Relaxed point defects in ZrTiN (Pmmn)

Each is one defect in a periodic cell, named by the atoms that it adds and removes. Nearby atoms may have rearranged, and its site needn't be the most stable one. Unless it was free, the lattice is the bulk crystal's, which may come from another functional.

O in place of one N atom (N23OTi24Zr24), relaxed in r2SCAN:
72
Lattice="0 8.216 -6.6242 9.56 0 6.6242 19.12 -16.4321 13.2485" pbc="T T T"
N 2.389 5.136 -4.078
Ti 3.984 5.135 -2.685
Zr 2.39 3.081 -0.94
Zr 5.585 3.081 -0.946
Zr 3.983 1.029 0.946
Zr 7.174 1.038 0.944
Zr 10.357 1.056 0.935
Zr 10.357 5.106 0.935
N 5.575 -3.081 2.543
N 8.766 -3.084 2.548
N 11.947 -3.084 2.548
N 5.579 1.027 2.543
N 8.764 1.026 2.546
N 11.949 1.026 2.546
Ti 5.577 -1.027 2.689
Ti 8.763 -1.028 2.684
Ti 11.951 -1.028 2.684
Ti 8.767 3.081 2.691
Ti 11.946 3.081 2.691
Ti 7.172 -3.082 3.94
Ti 10.357 -3.062 3.936
Ti 13.541 -3.082 3.94
Ti 7.169 1.027 3.94
Ti 10.357 1.022 3.937
Ti 13.544 1.027 3.94
N 7.171 -1.026 4.082
N 10.357 -1.029 4.08
N 13.542 -1.026 4.082
N 10.357 3.081 4.086
N 13.543 3.081 4.085
Zr 8.756 -5.135 5.701
Zr 11.957 -5.135 5.701
Zr 15.128 -5.135 5.678
Zr 8.762 -1.028 5.683
Zr 11.952 -1.028 5.683
Zr 15.137 -1.027 5.681
Zr 13.539 -7.178 7.568
Zr 16.73 -7.188 7.571
Zr 19.917 -7.187 7.567
Zr 13.539 -3.092 7.568
Zr 16.73 -3.083 7.571
Zr 19.917 -3.083 7.567
N 15.139 -11.297 9.167
N 18.324 -11.296 9.17
N 15.135 -7.189 9.167
N 18.326 -7.186 9.172
N 21.507 -7.186 9.172
Ti 15.137 -9.243 9.314
Ti 18.323 -9.242 9.308
Ti 21.511 -9.242 9.308
Ti 15.137 -5.135 9.312
Ti 18.292 -5.135 9.272
Ti 21.542 -5.135 9.272
Ti 16.729 -11.297 10.564
Ti 19.917 -11.292 10.562
Ti 16.732 -7.188 10.565
Ti 19.917 -7.208 10.56
Ti 23.101 -7.188 10.565
N 16.731 -9.244 10.706
N 19.917 -9.241 10.704
N 23.102 -9.244 10.706
N 16.73 -5.135 10.703
O 19.917 -5.135 10.68
N 23.104 -5.135 10.703
Zr 18.323 -13.351 12.309
Zr 18.322 -9.242 12.307
Zr 21.512 -9.242 12.307
Zr 24.697 -9.243 12.305
Zr 23.103 -11.299 14.195
Zr 26.294 -11.308 14.192
Ti 24.696 -13.351 15.936
N 26.29 -13.351 17.333

One interstitial He atom (HeN16Ti16Zr16), relaxed in r2SCAN with the lattice free:
49
Lattice="6.372 -0.0015 6.6712 6.372 0.0015 -6.6712 -6.372 8.2112 -0.0022" pbc="T T T"
N 5.553 1.05 -4.071
N 2.391 5.164 -4.101
Ti 2.391 3.109 -3.971
Ti 5.575 3.103 -3.94
Ti -0.798 7.208 -3.941
Ti 2.391 7.217 -3.942
Ti 7.17 1.049 -2.663
Ti 3.981 1.052 -2.711
Ti 0.795 5.163 -2.71
Ti 3.987 5.163 -2.71
N 0.796 3.113 -2.569
N 3.986 3.113 -2.569
N -2.388 7.2 -2.562
N 7.165 3.103 -2.537
N 0.794 7.207 -2.541
N 3.989 7.207 -2.541
Zr 2.391 3.222 -0.987
Zr -3.981 7.084 -0.977
Zr -0.782 3.058 -0.934
Zr 5.564 3.058 -0.934
Zr 8.763 3.146 -0.932
Zr 2.391 7.166 -0.938
Zr -0.81 7.255 -0.933
Zr 5.592 7.255 -0.933
He 2.391 1.221 -0.078
Zr 0.725 1.046 1.018
Zr 4.057 1.046 1.018
Zr 7.171 1.044 0.963
Zr 10.356 1.044 0.963
Zr 0.799 5.147 0.969
Zr 3.984 5.147 0.969
Zr -2.386 5.159 0.97
Zr 7.169 5.159 0.97
N 5.601 1.048 2.6
N 8.763 1.05 2.574
N 2.391 1.05 2.584
N 2.391 5.148 2.571
N -0.793 5.154 2.569
N 5.575 5.154 2.569
Ti 2.391 3.096 2.748
Ti 5.579 3.102 2.731
Ti -0.792 7.207 2.73
Ti 2.391 7.203 2.708
Ti 3.984 1.048 4.008
Ti 7.173 1.05 3.96
Ti 0.796 5.148 3.964
Ti 3.987 5.148 3.964
N 3.989 3.102 4.134
N 0.798 7.199 4.11
